Relaxed structures from a DFT study of an N dangling bond (backed by two Si) near the interface of Si2N2O on Si(001)

They can include metastable forms and reference structures, such as a clean host or a free molecule. Learned potentials proposed many of the starting structures, and made any amorphous part.

A reaction's end (H9N50O25Si161, net moment 1 μB), relaxed in r2SCAN:
245
Lattice="11.5491 0 0 0 11.5491 0 -0.0578 0.2343 28.0609" pbc="T T T"
O 7.365 7.462 0.1
N 11.331 0.22 0.166
N 3.51 3.326 0.359
Si 9.499 3.899 0.715
Si 6.546 11.474 0.668
Si 1.385 0.326 0.894
Si 5.111 3.691 0.918
Si 5.904 7.623 0.867
Si 1.37 7.762 0.905
Si 9.704 0.089 0.98
Si 10.48 7.802 0.99
Si 2.083 4.015 1.141
Si 1.899 9.803 2.04
Si 5.818 1.802 2.104
Si 9.622 5.863 2.074
Si 5.967 9.639 2.098
Si 9.524 2.054 2.248
Si 5.587 5.704 2.184
Si 9.757 9.669 2.251
Si 1.671 2.081 2.413
Si 1.921 5.975 2.364
Si 7.643 5.811 3.446
Si 3.898 9.756 3.377
Si 3.807 1.915 3.485
Si 7.623 1.987 3.593
Si 11.469 5.775 3.596
Si 7.786 9.619 3.573
Si 0.09 9.748 3.616
Si 11.357 2.042 3.741
Si 3.826 5.927 3.688
Si 3.822 0.045 4.886
Si 3.826 3.881 4.869
Si 7.661 3.937 4.9
Si 7.675 7.704 4.913
Si 11.525 7.767 4.916
Si 3.86 7.896 4.914
Si 7.689 11.582 4.917
Si 11.503 0.076 5.013
Si 11.465 3.949 5.047
Si 1.916 0.076 6.296
Si 5.745 0.065 6.264
Si 1.917 3.902 6.268
Si 5.731 3.939 6.257
Si 9.531 3.94 6.339
Si 1.914 7.791 6.27
Si 5.759 7.807 6.302
Si 9.595 7.753 6.298
Si 9.569 11.6 6.339
Si 1.903 2.006 7.649
Si 5.739 2.013 7.623
Si 1.922 5.835 7.61
Si 5.718 5.849 7.641
Si 9.565 2.002 7.671
Si 9.572 5.846 7.692
Si 1.884 9.703 7.657
Si 5.746 9.727 7.671
Si 9.563 9.68 7.688
Si 3.814 2.033 9.006
Si 7.64 2.014 9.022
Si 11.514 2.012 9
Si -0.005 5.813 8.984
Si 3.801 5.833 9.016
Si 7.633 5.844 9.03
Si 3.809 9.722 9.028
Si 11.515 9.697 9.025
Si 7.643 9.728 9.059
Si -0.016 7.731 10.331
Si 3.796 7.764 10.346
Si 3.795 0.133 10.376
Si 7.642 0.125 10.415
Si 11.513 0.104 10.365
Si 3.781 3.927 10.421
Si 7.639 3.915 10.417
Si 11.523 3.914 10.4
Si 7.625 7.773 10.366
Si 9.593 7.74 11.648
Si 9.602 0.114 11.733
Si 5.698 7.74 11.713
Si 1.887 7.771 11.717
Si 1.873 0.153 11.75
Si 5.696 0.152 11.763
Si 1.86 3.927 11.831
Si 5.701 3.905 11.785
Si 9.592 3.911 11.766
Si 1.828 9.733 13.007
Si 5.647 9.705 12.971
Si 9.612 9.667 12.96
Si 5.714 5.829 13.121
Si 9.552 5.873 13.073
Si 5.693 2.038 13.244
Si 9.646 1.998 13.173
Si 1.867 5.897 13.155
Si 1.876 2.013 13.255
Si 7.628 9.608 14.165
Si 3.733 9.718 14.338
Si 11.476 9.754 14.385
Si 7.711 1.983 14.503
Si 3.819 5.82 14.521
Si 7.65 5.798 14.473
Si 11.432 6.026 14.455
Si 3.773 2.005 14.707
Si 11.513 2.046 14.679
Si 7.629 11.426 15.567
Si 3.678 7.827 15.718
Si 7.458 7.81 15.653
Si 0.016 4.18 15.849
Si 7.82 3.912 15.912
Si 11.286 7.953 15.876
Si 3.775 11.463 15.909
Si 11.431 11.524 15.939
Si 3.815 4.014 16.092
Si 5.828 10.725 16.887
Si 5.559 8.21 17.042
Si 1.76 7.875 17.086
Si 9.19 8.267 17.099
Si 9.358 11.255 17.122
Si 5.909 3.682 17.238
Si 9.771 4.353 17.341
Si 1.816 4.644 17.328
Si 1.812 11.119 17.264
O 9.259 1.131 17.97
N 1.717 6.297 18.037
N 1.891 9.456 17.983
N 9.063 9.789 18.051
N 6.104 2.212 18.276
H 10.133 3.303 18.314
O 5.362 7.28 18.419
O 1.501 3.514 18.498
Si 9.899 6.45 18.52
N 1.94 0.67 18.61
N 6.347 4.71 18.624
N 8.504 7.428 18.601
Si 6.171 0.509 18.728
Si 1.743 2.214 19.424
Si 5.568 6.004 19.429
Si 8.341 8.926 19.448
Si 8.862 1.493 19.487
Si 6.668 3.283 19.516
N 11.086 7.032 19.644
N 4.877 11.219 19.613
Si 3.333 0.35 19.71
Si 1.187 6.549 19.692
Si 1.666 9.459 19.688
N 7.526 0.482 19.866
O 6.838 9.38 19.919
N 3.392 2.062 19.958
N 8.257 3.034 20.002
N 4.169 5.161 20.028
O 0.082 9.644 20.037
N 2.137 7.919 20.345
O 10.148 1.18 20.426
N 2.531 10.634 20.601
Si 4.149 3.416 20.664
Si 10.863 8.383 20.72
Si 5.535 10.003 20.741
N 1.382 5.309 20.795
O 6.378 6.52 20.792
N 0.826 2.494 20.945
O 5.735 3.118 20.851
N 9.226 8.719 20.918
H 8.696 5.997 21.009
H 9.38 5.726 21.118
Si 3.043 5.47 21.264
N 4.758 8.575 21.425
Si 7.529 0.309 21.58
Si 10.863 2.063 21.594
Si 8.433 3.241 21.725
O 10.048 3.478 21.82
Si 1.375 3.896 21.795
Si 3.108 8.127 21.814
N 3.092 3.872 21.885
N 6.061 11.115 21.987
Si 5.955 7.441 22.087
H 7.648 4.349 22.237
O -0.012 8.171 22.183
Si 2.448 10.778 22.275
N 8.762 10.943 22.307
N 8.062 1.726 22.494
N 3.068 6.584 22.534
Si 8.708 9.262 22.471
O 3.643 11.736 22.693
N 7.191 8.47 22.751
O 1.102 11.413 22.848
N 2.623 9.262 22.988
Si 5.161 0.318 23.209
N 10.774 1.399 23.21
Si 9.166 0.679 23.399
N 5.196 2.028 23.387
H 6.073 2.529 23.432
N 0.83 4.253 23.441
N 5.408 6.365 23.443
H 6.799 8.828 23.623
Si 11.12 8.056 23.749
Si 0.833 1.074 23.893
O 7.969 6.049 23.863
N 10.551 6.482 23.942
N 9.755 9.104 23.909
N 2.221 2.115 23.96
Si 3.801 5.968 23.997
Si 3.896 2.598 24.301
N 3.517 4.307 24.447
Si 11.336 5.087 24.429
Si 6.545 5.949 24.601
Si 2.214 9.354 24.642
Si 1.912 3.667 24.675
Si 9.227 5.925 24.826
N 0.905 8.203 24.839
N 5.411 11.339 24.807
N 8.534 11.538 24.892
N 9.891 4.335 25.016
H 1.792 10.686 24.956
H 5.217 10.393 25.109
O 6.564 4.449 25.217
Si 9.223 10.011 25.276
N 3.234 6.776 25.417
O 0.582 0.707 25.456
O 3.474 9.292 25.736
O 6.446 7.09 25.77
N 0.685 5.526 25.881
Si 1.533 6.973 25.877
N 4.137 2.062 25.971
Si 5.423 0.954 26.066
N 6.87 1.933 26.133
O 8.093 9.168 26.103
O 8.929 6.662 26.245
N 9.799 1.719 26.312
N 1.642 3.23 26.338
O 10.43 10.473 26.275
Si 8.264 0.958 26.355
Si 9.771 3.413 26.443
Si 10.987 0.463 26.54
Si 6.883 3.602 26.591
Si 7.71 7.683 26.602
Si 3.567 7.942 26.654
Si 2.952 2.423 27.147
Si 0.804 4.408 27.261
N 8.377 3.864 27.358
N 2.004 7.67 27.392
O 5.452 11.637 27.454
O 5.79 4.216 27.572
H 10.02 8.184 27.639
N 10.795 3.963 27.696
O 4.732 8.027 27.732
O 2.415 1.004 27.793
N 8.147 0.272 27.995

A reaction's end (H9N50O25Si161, net moment 1 μB), relaxed in r2SCAN:
245
Lattice="11.5491 0 0 0 11.5491 0 -0.0578 0.2343 28.0609" pbc="T T T"
O 7.357 7.475 0.105
N 11.327 0.226 0.167
N 3.503 3.33 0.356
Si 9.494 3.907 0.716
Si 6.539 11.48 0.67
Si 1.383 0.33 0.89
Si 5.102 3.695 0.919
Si 5.892 7.627 0.865
Si 1.367 7.764 0.905
Si 9.701 0.093 0.982
Si 10.48 7.804 0.989
Si 2.076 4.019 1.137
Si 1.9 9.805 2.036
Si 5.816 1.806 2.102
Si 9.624 5.866 2.075
Si 5.963 9.641 2.096
Si 9.527 2.058 2.247
Si 5.586 5.706 2.183
Si 9.759 9.67 2.249
Si 1.673 2.083 2.409
Si 1.924 5.977 2.362
Si 7.646 5.811 3.442
Si 3.9 9.755 3.375
Si 3.809 1.914 3.481
Si 7.626 1.986 3.587
Si 11.475 5.773 3.594
Si 7.788 9.614 3.566
Si 0.095 9.745 3.613
Si 11.361 2.039 3.738
Si 3.828 5.926 3.687
Si 3.83 0.043 4.881
Si 3.835 3.878 4.865
Si 7.673 3.935 4.892
Si 7.684 7.7 4.909
Si 11.535 7.763 4.913
Si 3.868 7.894 4.911
Si 7.7 11.578 4.907
Si 11.513 0.073 5.008
Si 11.477 3.945 5.045
Si 5.745 3.935 6.245
Si 1.928 0.07 6.291
Si 5.759 0.059 6.252
Si 1.93 3.893 6.266
Si 9.543 3.934 6.333
Si 9.606 7.747 6.294
Si 1.926 7.783 6.268
Si 5.77 7.8 6.296
Si 9.58 11.593 6.331
Si 1.924 1.995 7.647
Si 5.764 2.008 7.605
Si 1.942 5.825 7.608
Si 5.737 5.84 7.634
Si 9.583 1.993 7.662
Si 9.589 5.838 7.686
Si 1.901 9.697 7.652
Si 5.764 9.722 7.66
Si 9.578 9.674 7.681
Si -0.017 1.999 8.992
Si 3.85 2.022 8.989
Si 7.659 2.005 9.01
Si 0.013 5.799 8.978
Si 3.825 5.816 9.01
Si 7.652 5.832 9.024
Si -0.017 9.689 9.017
Si 3.832 9.713 9.017
Si 7.66 9.72 9.051
Si 0.008 7.721 10.319
Si 3.828 7.753 10.329
Si -0.015 0.093 10.359
Si 3.84 0.126 10.362
Si 7.663 0.118 10.404
Si -0.002 3.898 10.394
Si 3.821 3.904 10.413
Si 7.664 3.901 10.41
Si 7.646 7.763 10.356
Si 9.617 7.727 11.633
Si 9.617 0.106 11.724
Si 1.916 0.164 11.719
Si 5.723 7.724 11.707
Si 1.92 7.758 11.691
Si 5.73 0.128 11.769
Si 1.898 3.898 11.812
Si 5.737 3.881 11.789
Si 9.616 3.893 11.76
Si 1.91 9.743 12.95
Si 9.629 9.655 12.944
Si 5.699 9.676 12.983
Si 5.751 5.814 13.114
Si 1.926 5.871 13.113
Si 9.578 5.859 13.056
Si 9.66 1.981 13.175
Si 1.893 1.997 13.258
Si 5.724 2.01 13.253
Si 7.671 9.544 14.202
Si 3.776 9.699 14.336
Si 0.004 9.826 14.275
Si 11.496 5.991 14.387
Si 7.738 1.94 14.525
Si 3.855 5.801 14.508
Si 7.682 5.776 14.468
Si -0.028 2.041 14.688
Si 3.793 1.986 14.706
Si 7.663 11.369 15.59
Si 3.782 7.804 15.717
Si 7.603 7.751 15.73
Si -0.015 7.998 15.662
Si 0.004 4.19 15.848
Si 7.825 3.889 15.903
Si 3.801 11.443 15.907
Si 11.442 11.495 15.936
Si 3.811 4.002 16.085
Si 9.562 8.225 16.901
Si 5.851 10.693 16.893
Si 1.859 7.868 17.078
Si 5.654 8.177 17.06
Si 5.901 3.671 17.226
Si 9.371 11.125 17.162
Si 9.741 4.42 17.321
Si 1.803 4.643 17.324
Si 1.829 11.107 17.253
O 9.292 1.014 17.998
N 1.695 6.304 18.024
N 1.909 9.447 17.976
N 9.109 9.595 18.046
N 6.092 2.195 18.262
H 10.081 3.355 18.289
O 5.32 7.268 18.429
O 1.494 3.507 18.49
Si 9.772 6.585 18.456
N 1.933 0.661 18.6
N 6.312 4.695 18.623
Si 6.161 0.496 18.722
N 8.26 7.162 19.078
Si 1.729 2.206 19.417
Si 5.503 5.978 19.421
Si 8.855 1.461 19.484
Si 6.647 3.266 19.506
Si 8.303 8.855 19.47
N 11.029 7.057 19.628
N 4.862 11.214 19.6
Si 3.32 0.345 19.705
Si 1.121 6.558 19.677
Si 1.661 9.456 19.681
N 7.505 0.477 19.872
H 7.918 6.678 19.905
O 6.818 9.386 19.925
N 3.375 2.053 19.959
N 8.246 3.018 19.972
N 4.107 5.137 19.994
O 0.084 9.661 20.03
N 2.112 7.911 20.336
O 10.128 1.164 20.442
N 2.525 10.63 20.601
Si 4.118 3.413 20.66
Si 10.85 8.405 20.716
Si 5.514 10.009 20.744
O 5.711 3.121 20.843
N 1.335 5.315 20.781
O 6.273 6.471 20.828
N 0.808 2.487 20.935
N 9.232 8.796 20.935
Si 2.997 5.472 21.241
N 4.732 8.586 21.43
H 9.343 6.013 21.455
Si 7.498 0.332 21.589
Si 10.849 2.059 21.592
Si 8.433 3.262 21.689
O 10.046 3.485 21.795
Si 1.337 3.901 21.782
Si 3.08 8.127 21.805
N 3.055 3.876 21.872
N 6.03 11.131 21.985
H 7.68 4.422 22.145
Si 5.913 7.447 22.105
O -0.023 8.189 22.182
Si 2.423 10.777 22.275
N 8.717 10.974 22.336
N 8.039 1.764 22.489
N 3.055 6.579 22.516
Si 8.688 9.29 22.479
N 7.172 8.473 22.743
O 3.614 11.73 22.715
O 1.075 11.419 22.839
N 2.595 9.258 22.983
Si 5.134 0.321 23.214
N 10.754 1.414 23.215
Si 9.137 0.711 23.409
N 5.171 2.033 23.38
H 6.049 2.532 23.416
N 0.805 4.258 23.434
N 5.383 6.385 23.465
H 6.79 8.812 23.627
Si 11.101 8.072 23.745
Si 0.814 1.078 23.89
O 7.946 6.061 23.871
N 10.533 6.497 23.943
N 9.736 9.123 23.913
N 2.2 2.119 23.957
Si 3.775 5.97 23.99
Si 3.876 2.602 24.298
N 3.495 4.31 24.438
Si 11.317 5.097 24.424
Si 6.524 5.962 24.614
Si 2.2 9.359 24.64
Si 1.89 3.672 24.665
Si 9.209 5.939 24.828
N 0.883 8.217 24.843
N 5.402 11.349 24.811
H 1.791 10.697 24.946
N 8.518 11.56 24.904
N 9.872 4.348 25.014
H 5.218 10.402 25.114
O 6.546 4.458 25.222
Si 9.206 10.029 25.28
N 3.21 6.782 25.409
O 0.567 0.709 25.453
O 3.461 9.294 25.734
O 6.432 7.102 25.782
N 0.668 5.533 25.874
Si 1.512 6.982 25.874
N 4.126 2.07 25.967
Si 5.413 0.964 26.068
N 6.859 1.946 26.142
O 8.076 9.183 26.106
O 8.917 6.678 26.247
N 9.79 1.733 26.321
N 1.631 3.238 26.333
O 10.413 10.485 26.282
Si 8.254 0.974 26.367
Si 9.759 3.427 26.443
Si 10.976 0.472 26.542
Si 6.872 3.614 26.596
Si 7.7 7.698 26.607
Si 3.553 7.942 26.648
Si 2.941 2.43 27.142
Si 0.795 4.418 27.256
N 8.367 3.877 27.362
N 1.991 7.672 27.39
O 5.444 11.646 27.456
O 5.781 4.232 27.576
H 10.021 8.184 27.637
N 10.786 3.977 27.693
O 4.717 8.023 27.732
O 2.406 1.01 27.786
N 8.14 0.281 28.002

A reaction's end (H9N50O25Si161, net moment 1 μB), relaxed in r2SCAN:
245
Lattice="11.5491 0 0 0 11.5491 0 -0.0578 0.2343 28.0609" pbc="T T T"
O 7.366 7.477 0.105
N 11.332 0.219 0.157
N 3.511 3.325 0.351
Si 9.5 3.899 0.709
Si 6.545 11.474 0.659
Si 1.385 0.325 0.885
Si 5.111 3.69 0.913
Si 5.902 7.627 0.869
Si 1.374 7.76 0.898
Si 9.704 0.088 0.971
Si 10.482 7.802 0.985
Si 2.085 4.012 1.134
Si 1.897 9.802 2.033
Si 5.816 1.8 2.097
Si 9.62 5.862 2.067
Si 5.963 9.643 2.095
Si 9.522 2.053 2.24
Si 5.586 5.702 2.18
Si 9.755 9.669 2.245
Si 1.67 2.079 2.405
Si 1.921 5.972 2.358
Si 7.64 5.807 3.442
Si 3.895 9.755 3.372
Si 3.804 1.912 3.478
Si 7.621 1.984 3.585
Si 11.467 5.772 3.588
Si 7.783 9.617 3.567
Si 0.088 9.746 3.609
Si 11.354 2.04 3.732
Si 3.824 5.923 3.683
Si 3.817 0.043 4.88
Si 3.821 3.877 4.864
Si 7.655 3.93 4.897
Si 7.67 7.701 4.906
Si 11.52 7.764 4.907
Si 3.856 7.894 4.907
Si 7.686 11.58 4.91
Si 11.498 0.074 5.005
Si 11.46 3.945 5.04
Si 1.91 0.073 6.289
Si 5.741 0.061 6.256
Si 1.911 3.897 6.262
Si 5.722 3.93 6.255
Si 9.526 3.934 6.334
Si 9.59 7.749 6.29
Si 1.909 7.787 6.26
Si 5.754 7.802 6.294
Si 9.565 11.596 6.332
Si 1.894 2 7.644
Si 5.728 2.002 7.623
Si 1.915 5.832 7.601
Si 5.711 5.844 7.635
Si 1.876 9.699 7.646
Si 9.558 1.995 7.666
Si 9.565 5.842 7.683
Si 5.74 9.723 7.662
Si 9.557 9.675 7.679
Si 3.8 2.018 9.007
Si 7.633 2.007 9.017
Si 11.507 2.005 8.995
Si -0.012 5.808 8.975
Si 3.791 5.828 9.007
Si 7.627 5.839 9.022
Si 3.801 9.715 9.014
Si 11.508 9.692 9.016
Si 7.637 9.724 9.05
Si 11.526 7.726 10.322
Si 3.787 7.762 10.334
Si 3.773 0.111 10.379
Si 7.632 0.118 10.41
Si 11.502 0.095 10.36
Si 3.774 3.919 10.409
Si 7.632 3.911 10.409
Si 11.516 3.909 10.392
Si 7.617 7.769 10.356
Si 9.585 7.735 11.637
Si 9.593 0.111 11.728
Si 5.687 7.739 11.7
Si 1.88 7.761 11.707
Si 1.849 0.124 11.765
Si 5.68 0.146 11.753
Si 1.857 3.913 11.819
Si 5.692 3.904 11.772
Si 9.585 3.909 11.756
Si 1.793 9.698 13.036
Si 5.626 9.701 12.962
Si 9.591 9.66 12.951
Si 5.707 5.831 13.107
Si 1.874 5.885 13.135
Si 9.547 5.871 13.062
Si 1.869 2 13.245
Si 5.678 2.036 13.225
Si 9.638 1.997 13.165
Si 7.609 9.618 14.154
Si 3.719 9.709 14.339
Si 11.444 6.004 14.425
Si 11.423 9.721 14.42
Si 7.693 1.998 14.479
Si 3.818 5.812 14.512
Si 7.639 5.808 14.456
Si 3.765 2.003 14.697
Si 11.51 2.044 14.667
Si 7.615 11.446 15.542
Si 7.453 7.822 15.644
Si 3.682 7.817 15.715
Si 0.018 4.175 15.83
Si 7.823 3.924 15.883
Si 11.295 7.886 15.898
Si 3.77 11.462 15.899
Si 11.426 11.525 15.934
Si 3.812 4.009 16.088
Si 5.826 10.733 16.874
Si 5.561 8.215 17.033
Si 1.774 7.86 17.093
Si 9.188 8.276 17.1
Si 9.344 11.288 17.095
Si 5.918 3.686 17.219
Si 9.756 4.444 17.28
Si 1.81 4.642 17.324
Si 1.812 11.114 17.259
O 9.257 1.151 17.954
N 1.729 6.292 18.042
N 1.895 9.451 17.974
N 9.049 9.819 18.009
H 10.066 3.326 18.192
N 6.112 2.217 18.262
O 5.377 7.284 18.411
O 1.494 3.507 18.489
N 1.944 0.665 18.605
N 6.357 4.716 18.609
N 8.609 7.457 18.552
Si 6.178 0.516 18.715
Si 9.676 6.187 19.011
Si 1.746 2.211 19.417
Si 5.572 6.004 19.418
Si 8.367 8.953 19.42
Si 8.867 1.502 19.474
Si 6.675 3.289 19.502
N 11.082 7.05 19.646
N 4.888 11.221 19.599
Si 3.343 0.35 19.7
Si 1.171 6.551 19.689
Si 1.679 9.46 19.681
N 7.534 0.485 19.853
N 3.399 2.063 19.946
O 6.854 9.377 19.899
N 8.262 3.038 19.991
N 4.175 5.161 20.017
O 0.1 9.665 20.035
N 2.139 7.919 20.339
O 10.155 1.184 20.41
N 2.55 10.631 20.594
Si 4.154 3.417 20.653
Si 10.882 8.401 20.712
Si 5.549 10.001 20.725
O 5.742 3.121 20.837
N 1.385 5.306 20.785
O 6.394 6.516 20.774
N 0.834 2.49 20.941
N 9.241 8.747 20.893
Si 3.045 5.471 21.25
H 9.112 5.934 21.202
N 4.772 8.572 21.409
Si 7.533 0.318 21.568
Si 10.868 2.063 21.582
Si 8.442 3.25 21.712
O 10.057 3.479 21.809
Si 1.379 3.897 21.788
Si 3.121 8.128 21.802
N 3.098 3.873 21.874
H 9.247 6.128 21.914
N 6.068 11.117 21.973
Si 5.971 7.436 22.071
H 7.662 4.369 22.212
O -0.011 8.19 22.185
Si 2.459 10.778 22.267
N 8.765 10.954 22.297
N 8.065 1.736 22.483
N 3.079 6.584 22.521
Si 8.717 9.273 22.453
O 3.649 0.193 22.686
N 7.21 8.463 22.734
O 1.109 11.411 22.837
N 2.642 9.262 22.98
Si 5.168 0.319 23.198
N 10.779 1.399 23.2
Si 9.168 0.686 23.391
N 5.202 2.03 23.378
H 6.078 2.532 23.425
N 0.834 4.261 23.434
N 5.42 6.369 23.436
H 6.831 8.796 23.621
Si 11.126 8.072 23.75
Si 0.837 1.072 23.882
O 7.979 6.06 23.89
N 9.756 9.116 23.9
N 2.221 2.117 23.95
Si 3.808 5.97 23.985
N 10.557 6.499 23.963
Si 3.899 2.598 24.29
N 3.521 4.308 24.438
Si 11.343 5.094 24.427
Si 6.546 5.951 24.605
Si 2.232 9.36 24.635
Si 1.915 3.669 24.666
N 0.915 8.216 24.836
N 5.418 11.341 24.796
Si 9.238 5.935 24.852
H 1.822 10.697 24.942
N 8.533 11.544 24.883
N 9.9 4.343 25.018
H 5.236 10.392 25.095
O 6.56 4.447 25.212
Si 9.218 10.016 25.267
O 0.582 0.701 25.444
N 3.24 6.779 25.407
O 3.488 9.293 25.733
O 6.445 7.087 25.779
N 0.692 5.532 25.878
Si 1.54 6.979 25.87
N 4.138 2.061 25.961
Si 5.424 0.954 26.056
N 6.87 1.935 26.127
O 8.088 9.169 26.09
Si 8.265 0.961 26.348
N 9.801 1.72 26.304
N 1.643 3.231 26.328
O 8.932 6.668 26.269
O 10.425 10.473 26.269
Si 9.776 3.413 26.439
Si 10.988 0.461 26.531
Si 6.885 3.602 26.586
Si 7.708 7.69 26.607
Si 3.575 7.941 26.648
Si 2.952 2.422 27.137
Si 0.808 4.41 27.254
N 8.38 3.864 27.35
N 2.011 7.671 27.386
O 5.453 11.636 27.444
O 5.795 4.217 27.57
H 10.024 8.194 27.636
N 10.799 3.963 27.692
O 4.734 8.025 27.732
O 2.414 1.004 27.784
N 8.147 0.272 27.987

A reaction's end (H9N50O25Si161, net moment 1 μB), relaxed in r2SCAN:
245
Lattice="11.5491 0 0 0 11.5491 0 -0.0578 0.2343 28.0609" pbc="T T T"
O 7.368 7.452 0.102
N 11.332 0.222 0.17
N 3.512 3.323 0.358
Si 9.502 3.898 0.723
Si 6.55 11.473 0.68
Si 1.389 0.321 0.901
Si 5.113 3.687 0.924
Si 5.91 7.616 0.88
Si 1.372 7.756 0.915
Si 9.706 0.087 0.99
Si 10.484 7.796 0.997
Si 2.087 4.01 1.149
Si 1.901 9.798 2.045
Si 5.82 1.8 2.11
Si 9.625 5.858 2.082
Si 5.969 9.636 2.104
Si 5.592 5.696 2.192
Si 9.528 2.052 2.254
Si 9.758 9.664 2.256
Si 1.675 2.076 2.418
Si 1.924 5.97 2.372
Si 3.902 9.751 3.381
Si 3.81 1.913 3.492
Si 7.645 5.805 3.454
Si 7.625 1.983 3.598
Si 11.472 5.771 3.602
Si 7.788 9.614 3.578
Si 0.092 9.742 3.621
Si 11.36 2.036 3.745
Si 3.83 5.921 3.696
Si 3.824 0.04 4.892
Si 3.826 3.876 4.882
Si 7.66 3.929 4.911
Si 7.675 7.699 4.921
Si 11.527 7.762 4.924
Si 3.863 7.892 4.921
Si 7.691 11.577 4.922
Si 11.505 0.071 5.019
Si 11.467 3.942 5.054
Si 1.918 0.072 6.303
Si 5.747 0.059 6.27
Si 1.917 3.897 6.279
Si 5.73 3.928 6.271
Si 9.533 3.932 6.347
Si 9.596 7.75 6.304
Si 1.917 7.786 6.277
Si 5.76 7.801 6.31
Si 9.571 11.595 6.344
Si 5.735 1.999 7.636
Si 1.922 5.832 7.617
Si 5.718 5.843 7.647
Si 1.903 1.999 7.659
Si 9.566 1.994 7.678
Si 9.573 5.842 7.694
Si 1.885 9.699 7.662
Si 5.745 9.721 7.676
Si 9.563 9.675 7.69
Si 3.81 2.016 9.023
Si 7.641 2.006 9.03
Si 11.514 2.006 9.011
Si -0.007 5.81 8.99
Si 3.801 5.824 9.024
Si 7.634 5.837 9.033
Si 3.809 9.716 9.036
Si 11.515 9.694 9.03
Si 7.645 9.722 9.063
Si -0.016 7.729 10.338
Si 3.781 0.113 10.403
Si 7.64 0.116 10.424
Si 11.511 0.097 10.377
Si 3.785 3.915 10.429
Si 7.642 3.91 10.423
Si 11.524 3.912 10.408
Si 3.797 7.758 10.352
Si 7.627 7.767 10.369
Si 9.599 0.114 11.74
Si 5.7 7.734 11.715
Si 9.593 7.734 11.652
Si 1.888 7.76 11.72
Si 1.855 0.133 11.782
Si 5.694 0.151 11.768
Si 1.866 3.912 11.83
Si 5.706 3.899 11.789
Si 9.592 3.906 11.769
Si 1.803 9.701 13.042
Si 5.634 9.7 12.971
Si 9.599 9.661 12.962
Si 5.721 5.826 13.124
Si 1.887 5.881 13.147
Si 9.556 5.868 13.078
Si 5.696 2.037 13.25
Si 9.647 1.998 13.181
Si 1.873 2.009 13.268
Si 7.617 9.629 14.166
Si 11.455 5.99 14.439
Si 3.727 9.715 14.351
Si 11.432 9.727 14.429
Si 7.714 1.996 14.517
Si 3.83 5.811 14.527
Si 7.656 5.799 14.484
Si 3.777 2.011 14.718
Si 11.509 2.049 14.698
Si 7.442 7.827 15.647
Si 7.63 11.439 15.577
Si 3.68 7.819 15.719
Si 7.844 3.921 15.929
Si 0.036 4.181 15.87
Si 11.321 7.882 15.891
Si 3.773 11.471 15.91
Si 11.442 11.522 15.951
Si 3.827 4.016 16.106
Si 5.824 10.743 16.886
Si 5.546 8.241 17.039
Si 9.227 8.295 17.041
Si 1.785 7.865 17.11
Si 9.373 11.268 17.113
Si 5.925 3.685 17.238
Si 1.836 4.648 17.342
Si 1.824 11.117 17.271
Si 9.792 4.412 17.352
O 9.269 1.122 17.982
N 1.899 9.453 17.994
N 1.737 6.302 18.063
N 9.089 9.773 18.052
N 6.106 2.22 18.295
H 10.117 3.292 18.262
H 7.714 6.934 18.322
O 5.443 7.273 18.421
O 1.521 3.517 18.515
N 1.949 0.664 18.624
N 6.378 4.728 18.639
N 8.587 7.404 18.565
Si 6.173 0.514 18.733
Si 9.728 6.118 19.131
Si 1.755 2.211 19.432
Si 5.543 5.989 19.447
Si 8.87 1.478 19.496
Si 6.678 3.288 19.528
Si 8.365 9.007 19.462
N 4.886 11.216 19.621
Si 3.342 0.346 19.721
Si 1.177 6.56 19.701
N 11.081 7.073 19.656
Si 1.675 9.469 19.697
N 7.538 0.457 19.869
O 6.844 9.363 19.913
N 3.405 2.055 19.971
N 8.261 3.012 20.006
N 4.151 5.157 20.024
O 0.092 9.676 20.046
H 9.06 5.525 20.297
O 10.157 1.166 20.431
N 2.126 7.927 20.36
N 2.548 10.63 20.615
Si 4.149 3.411 20.678
Si 10.892 8.415 20.739
N 1.365 5.313 20.801
O 6.383 6.516 20.787
Si 5.536 10.003 20.751
N 0.836 2.486 20.948
O 5.742 3.143 20.863
N 9.234 8.716 20.912
Si 3.027 5.471 21.265
N 4.764 8.569 21.42
Si 7.534 0.313 21.589
Si 10.876 2.05 21.596
Si 8.456 3.245 21.722
O 10.07 3.474 21.807
Si 1.367 3.894 21.803
Si 3.111 8.129 21.823
N 3.085 3.875 21.885
N 6.068 11.114 21.994
Si 5.959 7.433 22.09
H 7.71 4.4 22.193
O -0.005 8.218 22.207
Si 2.458 10.777 22.29
N 8.77 10.944 22.307
N 8.071 1.734 22.497
N 3.072 6.583 22.533
Si 8.71 9.264 22.483
O 3.651 0.191 22.696
N 7.195 8.469 22.744
O 1.108 11.41 22.854
N 2.642 9.262 23.003
Si 5.167 0.32 23.22
N 10.78 1.396 23.213
Si 9.173 0.681 23.409
N 5.198 2.032 23.386
N 0.83 4.252 23.444
N 5.412 6.362 23.44
H 6.077 2.526 23.464
H 6.809 8.813 23.624
Si 11.123 8.066 23.77
Si 0.839 1.072 23.902
O 7.972 6.052 23.856
N 10.558 6.488 23.937
N 9.748 9.105 23.92
N 2.223 2.116 23.961
Si 3.803 5.966 24.001
Si 3.897 2.595 24.31
N 3.519 4.306 24.447
Si 11.34 5.091 24.433
Si 6.551 5.949 24.602
Si 1.912 3.668 24.682
Si 2.226 9.356 24.659
Si 9.23 5.93 24.822
N 5.417 11.341 24.814
N 0.909 8.211 24.854
N 8.53 11.541 24.893
N 9.893 4.341 25.013
H 1.811 10.693 24.96
H 5.232 10.393 25.115
O 6.569 4.449 25.216
Si 9.216 10.016 25.288
N 3.239 6.781 25.414
O 0.584 0.702 25.46
O 6.45 7.094 25.763
O 3.482 9.292 25.753
N 0.693 5.524 25.879
Si 1.54 6.972 25.886
N 4.138 2.059 25.974
Si 5.426 0.954 26.077
N 6.871 1.936 26.132
O 8.085 9.172 26.108
O 8.932 6.671 26.237
N 9.802 1.723 26.305
N 1.643 3.227 26.34
O 10.429 10.477 26.277
Si 8.266 0.964 26.363
Si 9.772 3.418 26.444
Si 10.988 0.467 26.548
Si 6.885 3.604 26.596
Si 7.71 7.684 26.607
Si 3.575 7.937 26.665
Si 2.952 2.42 27.154
Si 0.808 4.407 27.269
N 8.379 3.867 27.357
N 2.012 7.66 27.4
O 5.458 11.637 27.461
O 5.787 4.215 27.571
H 10.021 8.179 27.646
N 10.795 3.968 27.694
O 4.744 8.015 27.736
O 2.413 1 27.792
N 8.151 0.275 27.997
